Relaxed point defects in PbS (Fm-3m)

Each is one defect in a periodic cell, named by the atoms that it adds and removes. Nearby atoms may have rearranged, and its site needn't be the most stable one. Unless it was free, the lattice is the bulk crystal's, which may come from another functional.

One S vacancy (Pb27S26, charge +2), loosely relaxed in r2SCAN+rVV10:
53
Lattice="8.9121 0 -8.9121 0 8.9121 -8.9121 8.9121 8.9121 0" pbc="T T T"
Pb 5.997 8.864 -14.852
S 8.913 8.906 -14.872
S 14.854 14.851 -14.854
Pb 17.781 14.9 -14.863
S 8.928 5.93 -11.909
Pb 5.966 5.958 -11.867
S 5.945 8.921 -11.887
Pb 8.901 8.892 -11.879
S 11.889 8.91 -11.896
S 8.923 11.879 -11.907
S 14.858 11.88 -11.886
S 11.89 14.851 -11.891
Pb 11.897 5.986 -11.833
Pb 2.979 8.864 -11.834
Pb 6.004 11.885 -11.825
Pb 17.785 11.881 -11.846
Pb 11.894 11.885 -11.749
Pb 11.881 8.859 -8.967
Pb 8.854 11.88 -8.974
S 11.875 11.878 -8.977
Pb 14.899 11.882 -8.958
Pb 11.882 14.899 -8.962
S 8.9 2.963 -8.934
S 5.925 5.934 -8.906
S 11.871 5.935 -8.918
Pb 8.9 5.953 -8.932
S 2.958 8.91 -8.92
Pb 5.951 8.894 -8.926
S 8.906 8.918 -8.93
S 14.837 8.918 -8.907
S 5.927 11.881 -8.911
S 8.905 14.836 -8.929
S 6.005 2.969 -5.953
Pb 8.779 2.965 -5.95
S 8.912 5.932 -5.959
Pb 8.861 8.861 -5.951
S 8.854 11.878 -5.96
Pb 2.98 2.973 -5.942
S 2.97 6.005 -5.947
Pb 5.995 5.99 -5.937
Pb 11.89 6.083 -5.946
Pb 2.971 8.76 -5.949
S 11.882 8.845 -5.948
S 5.936 8.911 -5.942
Pb 6.08 11.881 -5.936
S 5.946 5.928 -2.975
Pb 8.905 5.958 -2.963
Pb 5.963 8.896 -2.959
S 8.929 8.914 -2.995
S 2.971 2.967 -2.911
Pb 2.968 2.967 -0.136
Pb 5.954 5.956 -0.015
Pb 8.895 8.891 -0.022

One Pb vacancy (Pb26S27, charge -2), relaxed in r2SCAN+rVV10:
53
Lattice="8.9121 0 -8.9121 0 8.9121 -8.9121 8.9121 8.9121 0" pbc="T T T"
S 11.878 11.894 -14.863
S 8.907 8.909 -14.796
S 14.847 14.84 -14.838
S 8.925 5.914 -11.891
Pb 5.954 5.956 -11.875
Pb 11.868 5.955 -11.878
S 5.943 8.913 -11.884
Pb 8.903 8.911 -11.902
S 11.929 8.915 -11.92
Pb 5.96 11.871 -11.866
S 8.919 11.913 -11.898
Pb 11.868 11.866 -11.873
S 14.86 11.896 -11.881
S 11.904 14.844 -11.895
Pb 6 2.915 -8.906
S 8.913 3.055 -8.915
S 5.937 5.918 -8.906
Pb 8.907 5.922 -8.919
S 11.9 5.912 -8.919
S 3.033 8.908 -8.924
Pb 5.925 8.912 -8.921
S 8.914 8.912 -8.91
Pb 11.899 8.912 -8.906
S 14.795 8.912 -8.908
S 5.929 11.913 -8.91
Pb 8.912 11.898 -8.913
S 11.893 11.906 -8.922
S 8.916 14.768 -8.913
Pb 11.821 14.904 -8.923
Pb 8.906 2.917 -6
Pb 5.949 5.957 -5.959
Pb 11.861 5.953 -5.966
Pb 2.913 8.908 -6.003
Pb 14.908 8.911 -6.008
Pb 5.953 11.864 -5.958
Pb 11.867 11.867 -5.959
Pb 8.904 14.902 -6.004
S 5.928 2.983 -5.928
S 2.971 5.926 -5.945
S 8.91 5.912 -5.929
S 5.911 8.912 -5.903
Pb 8.918 8.911 -5.924
S 11.888 8.912 -5.941
S 8.906 11.907 -5.934
S 2.989 2.985 -2.989
S 5.952 5.929 -2.964
S 8.925 8.911 -3.031
Pb 0.008 2.913 -2.915
Pb 8.915 5.996 -2.921
Pb 6 8.91 -2.919
Pb 11.817 8.911 -2.919
Pb 2.913 2.917 -0.009
Pb 5.995 5.995 0.001

One interstitial S atom (Pb27S28, charge -2), relaxed in r2SCAN+rVV10:
55
Lattice="8.9121 0 -8.9121 0 8.9121 -8.9121 8.9121 8.9121 0" pbc="T T T"
S 11.632 11.671 -15.119
S 15.121 15.088 -15.137
S 8.929 8.901 -14.857
Pb 11.883 8.919 -14.858
S 13.367 13.395 -13.346
S 8.949 5.916 -11.886
S 5.922 8.908 -11.903
Pb 8.915 8.908 -11.893
S 11.866 8.954 -11.869
S 8.853 11.847 -11.883
Pb 6.052 5.955 -11.779
Pb 11.785 11.919 -11.78
S 15.124 11.658 -11.627
S 11.592 15.099 -11.608
S 5.942 11.849 -8.97
Pb 5.96 2.941 -8.876
S 8.911 2.938 -8.911
S 5.936 5.919 -8.885
Pb 8.918 5.922 -8.909
S 11.876 5.924 -8.948
Pb 2.948 5.957 -8.861
S 2.97 8.902 -8.898
Pb 5.933 8.91 -8.908
S 8.91 8.889 -8.915
Pb 11.889 8.907 -8.914
S 14.852 8.899 -8.93
Pb 8.908 11.864 -8.906
S 11.881 11.852 -8.851
S 8.908 14.821 -8.913
Pb 8.911 17.814 -8.914
Pb 5.946 0.023 -5.951
Pb 8.88 2.946 -5.959
Pb 0.051 5.954 -5.965
Pb 11.798 5.951 -6.032
S 5.957 8.949 -5.959
Pb 6.023 11.927 -6.019
Pb 2.995 2.984 -5.918
S 5.909 3.016 -5.908
S 3.02 5.917 -5.895
Pb 5.922 5.943 -5.92
S 8.884 5.924 -5.946
Pb 8.908 8.909 -5.935
S 11.9 8.919 -5.927
S 8.972 11.852 -5.945
Pb 2.964 0.024 -2.965
Pb 0.044 2.941 -2.955
S 3.013 3.021 -3.012
Pb 5.923 2.981 -2.991
Pb 2.995 5.944 -2.993
S 5.885 5.908 -3.032
Pb 5.945 8.913 -2.97
S 8.895 8.897 -2.973
Pb 8.856 5.956 -2.949
Pb 5.964 5.955 -0.055
Pb 2.956 2.943 -0.04

One interstitial Pb atom (Pb28S27, charge +2), loosely relaxed in r2SCAN+rVV10:
55
Lattice="8.9121 0 -8.9121 0 8.9121 -8.9121 8.9121 8.9121 0" pbc="T T T"
S 15.026 14.99 -15.029
S 11.788 11.702 -14.949
Pb 8.923 11.85 -14.87
S 8.915 8.916 -14.848
Pb 13.377 13.505 -13.357
S 8.924 5.972 -11.86
S 5.965 8.885 -11.861
Pb 8.919 8.932 -11.884
S 11.858 8.894 -11.86
S 8.911 11.863 -11.858
S 14.952 11.696 -11.793
S 11.702 14.998 -11.72
Pb 6.269 6.21 -11.56
Pb 11.621 11.608 -11.635
Pb 8.912 0.009 -8.913
S 8.913 2.998 -8.911
Pb 8.92 5.947 -8.909
Pb 2.942 5.964 -8.902
S 5.968 5.972 -8.901
S 11.863 5.971 -8.922
S 2.977 8.92 -8.909
Pb 5.94 8.933 -8.906
S 8.915 8.931 -8.91
Pb 11.884 8.922 -8.919
S 14.855 8.918 -8.915
Pb 14.874 11.849 -8.925
Pb 2.955 11.855 -8.901
S 5.965 11.864 -8.913
Pb 8.911 11.885 -8.909
S 11.86 11.86 -8.918
S 8.911 14.881 -8.91
Pb 11.564 6.192 -6.269
Pb 6.193 11.608 -6.201
Pb 5.967 0.009 -5.971
Pb 0.013 5.962 -5.968
S 8.903 5.97 -5.962
Pb 2.95 8.885 -5.963
S 5.965 8.892 -5.966
S 11.862 8.873 -5.964
S 8.906 11.861 -5.964
Pb 3.012 2.984 -5.899
S 5.905 2.99 -5.909
S 3.022 5.874 -5.89
Pb 5.901 5.897 -5.903
Pb 8.905 8.929 -5.943
S 3.009 2.993 -3.008
Pb 5.899 2.987 -3.011
Pb 3.011 5.898 -3.006
S 5.887 5.876 -3.024
Pb 5.955 8.881 -2.956
S 8.91 8.917 -2.97
Pb 8.906 11.851 -2.952
Pb 2.943 0.013 -2.946
Pb 8.893 5.963 -2.944
Pb 5.965 5.963 -0.016

One interstitial Pb atom (Pb28S27, charge +1, atomic moments summing to 0.5 μB), loosely relaxed in r2SCAN+rVV10:
55
Lattice="8.9121 0 -8.9121 0 8.9121 -8.9121 8.9121 8.9121 0" pbc="T T T"
S 11.737 11.672 -14.996
S 15.061 15.014 -15.05
S 8.904 8.915 -14.853
Pb 8.916 11.839 -14.892
Pb 13.43 13.592 -13.301
S 8.996 5.961 -11.911
S 5.953 8.925 -11.871
Pb 8.923 8.924 -11.892
S 11.868 8.919 -11.875
S 8.919 11.854 -11.869
Pb 11.662 11.625 -11.681
S 14.997 11.676 -11.746
S 11.682 15.018 -11.679
Pb 6.324 6.247 -11.503
S 8.904 2.99 -8.924
Pb 8.901 5.932 -8.925
S 11.862 5.972 -8.93
S 2.972 8.917 -8.921
Pb 5.932 8.928 -8.9
S 8.914 8.939 -8.913
Pb 11.878 8.926 -8.924
S 14.856 8.922 -8.914
Pb 2.936 11.84 -8.908
Pb 14.868 11.85 -8.909
S 5.954 11.856 -8.904
Pb 8.91 11.889 -8.911
S 11.857 11.854 -8.917
S 8.904 14.892 -8.922
Pb 11.849 14.853 -8.882
S 5.913 5.966 -8.831
Pb 11.56 6.167 -6.268
Pb 6.147 11.626 -6.161
Pb 0.033 5.941 -5.976
S 8.897 5.968 -5.965
Pb 2.933 8.884 -5.981
S 5.949 8.92 -5.958
S 11.854 8.873 -5.97
Pb 14.87 8.918 -5.976
S 8.907 11.853 -5.969
Pb 3.018 2.985 -5.893
S 5.9 3.003 -5.899
S 3.041 5.844 -5.876
Pb 5.901 5.889 -5.896
Pb 8.899 8.927 -5.949
S 3.017 3.004 -3.008
Pb 5.896 2.992 -3.016
Pb 3.016 5.889 -3.013
S 5.884 5.858 -3.026
S 8.911 8.923 -2.969
Pb 11.848 8.92 -2.955
Pb 8.919 11.849 -2.956
Pb 8.879 5.948 -2.95
Pb 5.965 8.87 -2.949
Pb 5.965 5.946 -0.03
Pb 8.906 8.911 -0.007

S in place of one Pb atom (Pb26S28, charge +2), loosely relaxed in r2SCAN+rVV10:
54
Lattice="8.9121 0 -8.9121 0 8.9121 -8.9121 8.9121 8.9121 0" pbc="T T T"
Pb 12.089 12.115 -17.776
S 11.857 11.882 -14.868
S 14.811 14.826 -14.894
Pb 8.932 6.004 -14.848
Pb 6.016 8.895 -14.823
S 8.806 8.919 -14.775
Pb 11.901 8.913 -14.771
Pb 8.935 11.867 -14.764
Pb 14.882 11.903 -14.801
Pb 11.916 14.848 -14.804
S 11.872 8.938 -12.026
S 8.878 5.901 -11.937
Pb 5.995 5.959 -11.856
S 5.842 8.923 -11.932
Pb 8.982 8.897 -11.912
Pb 5.972 11.89 -11.881
S 8.898 11.852 -11.947
Pb 11.948 11.938 -11.893
S 14.828 11.861 -11.917
S 11.833 14.866 -11.917
Pb 8.944 14.907 -11.809
S 2.61 9.085 -9.075
S 9.049 2.404 -8.965
S 5.857 5.912 -8.946
Pb 8.9 5.945 -8.87
S 11.806 6.005 -8.942
S 8.682 8.677 -8.928
Pb 5.972 8.866 -8.863
Pb 11.935 8.914 -8.873
S 14.687 8.93 -8.911
S 0.61 9.356 -8.856
Pb 14.792 11.849 -8.887
S 5.965 11.864 -8.945
Pb 8.925 11.942 -8.87
S 11.917 11.927 -8.921
S 8.893 14.678 -8.942
Pb 11.876 14.787 -8.87
Pb 6.073 14.926 -8.867
S 5.923 2.94 -5.976
S 8.886 5.905 -5.981
S 2.928 5.951 -5.978
S 5.836 8.911 -5.964
S 11.797 8.94 -6.02
S 8.89 11.853 -5.953
Pb 3.034 3.041 -5.857
Pb 5.985 5.946 -5.887
Pb 8.909 8.892 -5.885
S 8.902 8.919 -3.107
Pb 11.883 8.914 -3.102
Pb 8.951 11.871 -3.059
S 2.934 2.961 -2.972
S 5.887 5.931 -2.991
Pb 3.009 5.954 -2.964
Pb 6.037 8.904 -2.869

S in place of one Pb atom (Pb26S28, charge +1, atomic moments summing to 0.7 μB), relaxed in r2SCAN+rVV10:
54
Lattice="8.9121 0 -8.9121 0 8.9121 -8.9121 8.9121 8.9121 0" pbc="T T T"
Pb 12.078 12.102 -17.792
S 11.852 11.894 -14.895
S 14.806 14.824 -14.9
Pb 8.938 6.008 -14.822
Pb 6.029 8.906 -14.82
Pb 11.893 8.92 -14.763
Pb 8.933 11.846 -14.753
Pb 14.891 11.885 -14.8
Pb 11.913 14.871 -14.806
S 8.836 8.908 -14.714
S 11.877 8.925 -11.994
S 8.866 5.902 -11.934
S 5.854 8.908 -11.921
Pb 8.951 8.898 -11.898
Pb 5.976 11.877 -11.886
S 8.88 11.881 -11.933
Pb 11.936 11.919 -11.893
S 14.812 11.867 -11.914
S 11.825 14.854 -11.926
Pb 5.993 5.959 -11.842
Pb 8.945 14.908 -11.82
S 9.044 2.407 -8.969
S 5.85 5.913 -8.951
S 11.797 6.01 -8.958
S 2.646 9.087 -9.032
S 8.888 14.689 -8.951
Pb 2.974 5.895 -8.867
Pb 8.903 5.946 -8.861
S 8.684 8.663 -8.924
Pb 5.982 8.871 -8.862
Pb 11.949 8.928 -8.873
S 14.705 8.932 -8.921
S 0.616 9.343 -8.855
Pb 14.803 11.847 -8.877
S 5.959 11.865 -8.95
Pb 8.937 11.936 -8.874
S 11.931 11.947 -8.943
Pb 6.075 14.933 -8.866
S 5.909 2.956 -5.984
S 2.927 5.938 -5.986
S 8.874 5.897 -5.988
S 5.85 8.905 -5.964
S 11.822 8.932 -6.011
S 8.889 11.875 -5.97
Pb 3.023 3.012 -5.87
Pb 5.989 5.954 -5.893
Pb 8.903 8.894 -5.904
S 8.896 8.916 -3.133
Pb 11.87 8.923 -3.083
Pb 8.944 11.844 -3.057
S 2.923 2.972 -2.993
S 5.882 5.921 -2.998
Pb 3.005 5.964 -2.962
Pb 6.031 8.914 -2.888

Pb in place of one S atom (Pb28S26, charge -2), relaxed in r2SCAN+rVV10:
54
Lattice="8.9121 0 -8.9121 0 8.9121 -8.9121 8.9121 8.9121 0" pbc="T T T"
Pb 8.941 8.931 -17.799
S 14.91 14.881 -14.883
S 8.871 8.887 -14.821
Pb 8.897 11.887 -14.825
Pb 11.892 11.881 -14.849
S 5.929 8.892 -11.899
Pb 8.91 8.921 -11.884
Pb 14.824 8.929 -11.914
Pb 11.832 11.879 -11.863
S 14.875 11.88 -11.864
Pb 17.81 11.883 -11.875
Pb 14.818 14.83 -11.921
S 8.874 5.961 -11.843
S 11.861 8.883 -11.824
S 8.857 11.89 -11.821
S 11.856 14.883 -11.832
S 5.986 5.956 -8.951
S 11.916 5.971 -8.965
S 3.006 8.884 -8.956
S 6.009 11.884 -8.97
S 8.904 2.975 -8.925
Pb 2.981 5.926 -8.894
Pb 8.936 5.93 -8.894
Pb 5.944 8.92 -8.916
S 8.938 8.902 -8.889
Pb 11.896 8.931 -8.886
S 14.9 8.899 -8.948
Pb 3.004 11.886 -8.934
Pb 8.95 11.887 -8.877
Pb 14.864 11.881 -8.929
S 8.936 14.873 -8.89
S 11.909 11.883 -8.843
Pb 5.909 5.917 -5.962
Pb 11.871 5.964 -5.954
S 6.002 8.878 -5.967
Pb 14.829 8.928 -5.955
Pb 5.966 11.877 -5.993
Pb 2.973 2.97 -5.944
S 5.881 2.969 -5.949
Pb 0.024 5.925 -5.936
S 2.978 5.853 -5.941
S 8.866 5.975 -5.911
Pb 2.976 8.884 -5.939
Pb 8.943 8.934 -5.932
S 11.893 8.997 -5.934
S 8.987 11.888 -5.92
S 2.965 2.972 -3.035
Pb 5.897 2.967 -3.018
Pb 2.953 5.92 -3.005
Pb 8.906 5.935 -2.976
S 5.924 5.956 -2.991
Pb 11.871 8.926 -2.998
S 8.88 8.906 -2.929
Pb 5.939 5.932 -0.008

Pb in place of one S atom (Pb28S26, charge -1, atomic moments summing to 0.6 μB), loosely relaxed in r2SCAN+rVV10:
54
Lattice="8.9121 0 -8.9121 0 8.9121 -8.9121 8.9121 8.9121 0" pbc="T T T"
Pb 8.927 8.929 -17.813
Pb 11.896 11.879 -14.852
S 14.906 14.87 -14.862
S 8.877 8.898 -14.839
Pb 8.862 11.887 -14.789
S 8.9 5.952 -11.862
S 5.946 8.903 -11.883
Pb 8.913 8.901 -11.892
Pb 14.833 8.926 -11.905
S 8.897 11.886 -11.857
Pb 17.804 11.884 -11.868
Pb 14.832 14.834 -11.91
S 11.879 8.894 -11.835
Pb 11.808 11.877 -11.839
S 14.895 11.881 -11.847
S 11.878 14.874 -11.835
S 11.899 5.958 -8.952
S 2.989 8.898 -8.952
Pb 3.034 11.887 -8.965
S 8.889 2.977 -8.94
Pb 2.97 5.946 -8.897
Pb 8.925 5.931 -8.906
Pb 14.843 5.949 -8.914
S 5.967 5.95 -8.927
Pb 5.934 8.902 -8.915
S 8.922 8.907 -8.904
Pb 11.879 8.908 -8.897
S 14.877 8.905 -8.926
S 5.97 11.884 -8.93
Pb 8.925 11.881 -8.9
S 11.871 11.882 -8.852
Pb 14.873 11.882 -8.939
S 8.92 14.864 -8.904
Pb 11.874 5.972 -5.954
Pb 5.995 11.875 -6.024
S 8.974 11.886 -5.957
Pb 2.971 2.972 -5.942
S 5.895 2.971 -5.918
S 2.98 5.847 -5.936
Pb 0.019 5.945 -5.945
Pb 5.915 5.939 -5.946
S 8.878 5.96 -5.929
Pb 2.971 8.879 -5.944
S 5.99 8.895 -5.948
Pb 8.931 8.913 -5.948
Pb 14.834 8.908 -5.948
S 11.89 9.008 -5.938
S 2.998 2.973 -3.021
Pb 5.918 2.97 -2.993
Pb 2.967 5.937 -2.998
S 5.944 5.951 -2.971
Pb 8.913 5.951 -2.98
S 8.901 8.909 -2.95
Pb 11.879 8.912 -2.993
